Relaxed crystal structures

CsLuMgSe3 (Cmcm), relaxed in r2SCAN+rVV10:
{"group": "Cmcm", "cell": {"a": 4.162, "b": 15.828, "c": 10.934}, "sites": [["Cs", "4c", 0, 0.2602, 0.25], ["Lu", "4a", 0, 0, 0], ["Mg", "4c", 0, 0.5409, 0.25], ["Se", "4c", 0, 0.9464, 0.25], ["Se", "8f", 0, 0.3829, 0.5484]]}

Cs2Mg2W3O12 (P213), relaxed in r2SCAN+rVV10:
{"group": "P2_13", "cell": {"a": 10.824}, "sites": [["Cs", "4a", 0.0713, 0.0713, 0.0713], ["Cs", "4a", 0.2919, 0.2919, 0.2919], ["Mg", "4a", 0.5864, 0.5864, 0.5864], ["Mg", "4a", 0.863, 0.863, 0.863], ["W", "12b", 0.6273, 0.4471, 0.276], ["O", "12b", 0.6457, 0.4941, 0.4314], ["O", "12b", 0.7691, 0.4746, 0.1977], ["O", "12b", 0.58, 0.2901, 0.263], ["O", "12b", 0.513, 0.538, 0.2011]]}

Cs2Mg2W3O12 (P213), relaxed in r2SCAN:
{"group": "P2_13", "cell": {"a": 10.914}, "sites": [["Cs", "4a", 0.0719, 0.0719, 0.0719], ["Cs", "4a", 0.2927, 0.2927, 0.2927], ["Mg", "4a", 0.5872, 0.5872, 0.5872], ["Mg", "4a", 0.8635, 0.8635, 0.8635], ["W", "12b", 0.6266, 0.4483, 0.2762], ["O", "12b", 0.6453, 0.4993, 0.4292], ["O", "12b", 0.7671, 0.472, 0.1974], ["O", "12b", 0.5795, 0.2922, 0.2688], ["O", "12b", 0.5137, 0.5373, 0.1995]]}

Cs2Mg2Mo3O12 (P213), relaxed in r2SCAN+rVV10:
{"group": "P2_13", "cell": {"a": 10.789}, "sites": [["Cs", "4a", 0.071, 0.071, 0.071], ["Cs", "4a", 0.2922, 0.2922, 0.2922], ["Mg", "4a", 0.5865, 0.5865, 0.5865], ["Mg", "4a", 0.8619, 0.8619, 0.8619], ["Mo", "12b", 0.6273, 0.448, 0.2756], ["O", "12b", 0.646, 0.4935, 0.4308], ["O", "12b", 0.7686, 0.4759, 0.1972], ["O", "12b", 0.5805, 0.2915, 0.2618], ["O", "12b", 0.513, 0.5392, 0.202]]}

Cs2Mg2(SO4)3 (P213), relaxed in r2SCAN+rVV10:
{"group": "P2_13", "cell": {"a": 10.096}, "sites": [["Cs", "4a", 0.0687, 0.0687, 0.0687], ["Cs", "4a", 0.2936, 0.2936, 0.2936], ["Mg", "4a", 0.5859, 0.5859, 0.5859], ["Mg", "4a", 0.8521, 0.8521, 0.8521], ["S", "12b", 0.6242, 0.4594, 0.2705], ["O", "12b", 0.6446, 0.4982, 0.4095], ["O", "12b", 0.7485, 0.4827, 0.1951], ["O", "12b", 0.5865, 0.3187, 0.2598], ["O", "12b", 0.5183, 0.5411, 0.2109]]}
